Relaxed structures: C2/c Ta2O5(100) on P63/mmc WS2(0001)

2 cells of Ta2O5(100) on 6 of WS2(0001), with [001] along [1-100]; the film is strained by −0.4% and −1.8% in the plane and +1.0% along its normal. The learned potential PET-MAD placed the film on the substrate, for up to three pairs of terminations. DFT then relaxed up to 6 Å on each side of the interface, with the rest of the substrate held and the rest of the film rigid, and the same atoms of each slab alone.

The strained slab of C2/c Ta2O5(100) alone (60 O and 24 Ta atoms), relaxed in r2SCAN+rVV10:
84
Lattice="0 5.4861 0 -9.5022 0 0 0 0 32" pbc="T T F"
O -8.496 1.294 7.127
O -3.74 1.294 7.128
O -8.882 4.037 7.127
O -4.136 4.037 7.128
Ta -4.981 0.087 7.967
Ta -0.229 0.089 7.967
O -6.128 1.642 8.027
O -1.376 1.643 8.044
Ta -7.645 2.832 7.967
Ta -2.894 2.831 7.967
O -6.499 4.386 8.043
O -1.747 4.386 8.026
O -8.25 2.705 9.753
O -3.499 2.71 9.753
O -9.126 5.449 9.753
O -4.375 5.453 9.753
O -6.606 0.823 11.088
O -1.855 0.823 11.088
O -6.018 3.566 11.087
O -1.266 3.566 11.087
Ta -7.523 2.376 11.481
Ta -2.772 2.376 11.48
Ta -5.099 5.119 11.482
Ta -0.348 5.119 11.482
O -9.036 1.403 12.318
O -4.285 1.403 12.318
O -8.338 4.145 12.319
O -3.587 4.145 12.319
O -6.659 2.452 13.421
O -1.908 2.452 13.421
O -5.962 5.194 13.421
O -1.21 5.194 13.421
Ta -5.138 1.472 14.252
Ta -0.387 1.472 14.252
Ta -7.484 4.214 14.253
Ta -2.733 4.214 14.253
O -8.367 0.307 14.639
O -3.616 0.307 14.639
O -9.003 3.048 14.644
O -4.252 3.048 14.644
O -5.825 1.133 15.999
O -1.074 1.133 15.999
O -6.798 3.882 16.002
O -2.047 3.882 16.002
O -8.364 1.962 17.358
O -3.612 1.962 17.358
O -9.009 4.704 17.358
O -4.258 4.704 17.358
Ta -5.135 0.8 17.744
Ta -0.383 0.8 17.744
Ta -7.486 3.545 17.749
Ta -2.735 3.545 17.749
O -5.963 2.56 18.578
O -1.212 2.56 18.578
O -6.659 5.307 18.579
O -1.908 5.307 18.579
O -9.034 0.874 19.684
O -4.283 0.874 19.684
O -8.337 3.617 19.684
O -3.586 3.617 19.684
Ta -5.101 2.653 20.518
Ta -0.35 2.653 20.518
Ta -7.519 5.398 20.517
Ta -2.767 5.398 20.517
O -6.605 1.458 20.919
O -1.854 1.458 20.919
O -6.015 4.202 20.916
O -1.264 4.202 20.916
O -9.136 2.31 22.247
O -4.385 2.31 22.247
O -8.24 5.049 22.244
O -3.489 5.049 22.244
O -6.127 0.623 23.995
O -1.376 0.623 23.995
Ta -4.985 2.191 24.037
Ta -0.234 2.191 24.037
O -6.505 3.363 23.995
O -1.754 3.363 23.995
Ta -7.643 4.932 24.034
Ta -2.892 4.932 24.034
O -8.504 0.966 24.876
O -3.753 0.966 24.876
O -8.878 3.712 24.878
O -4.127 3.712 24.878
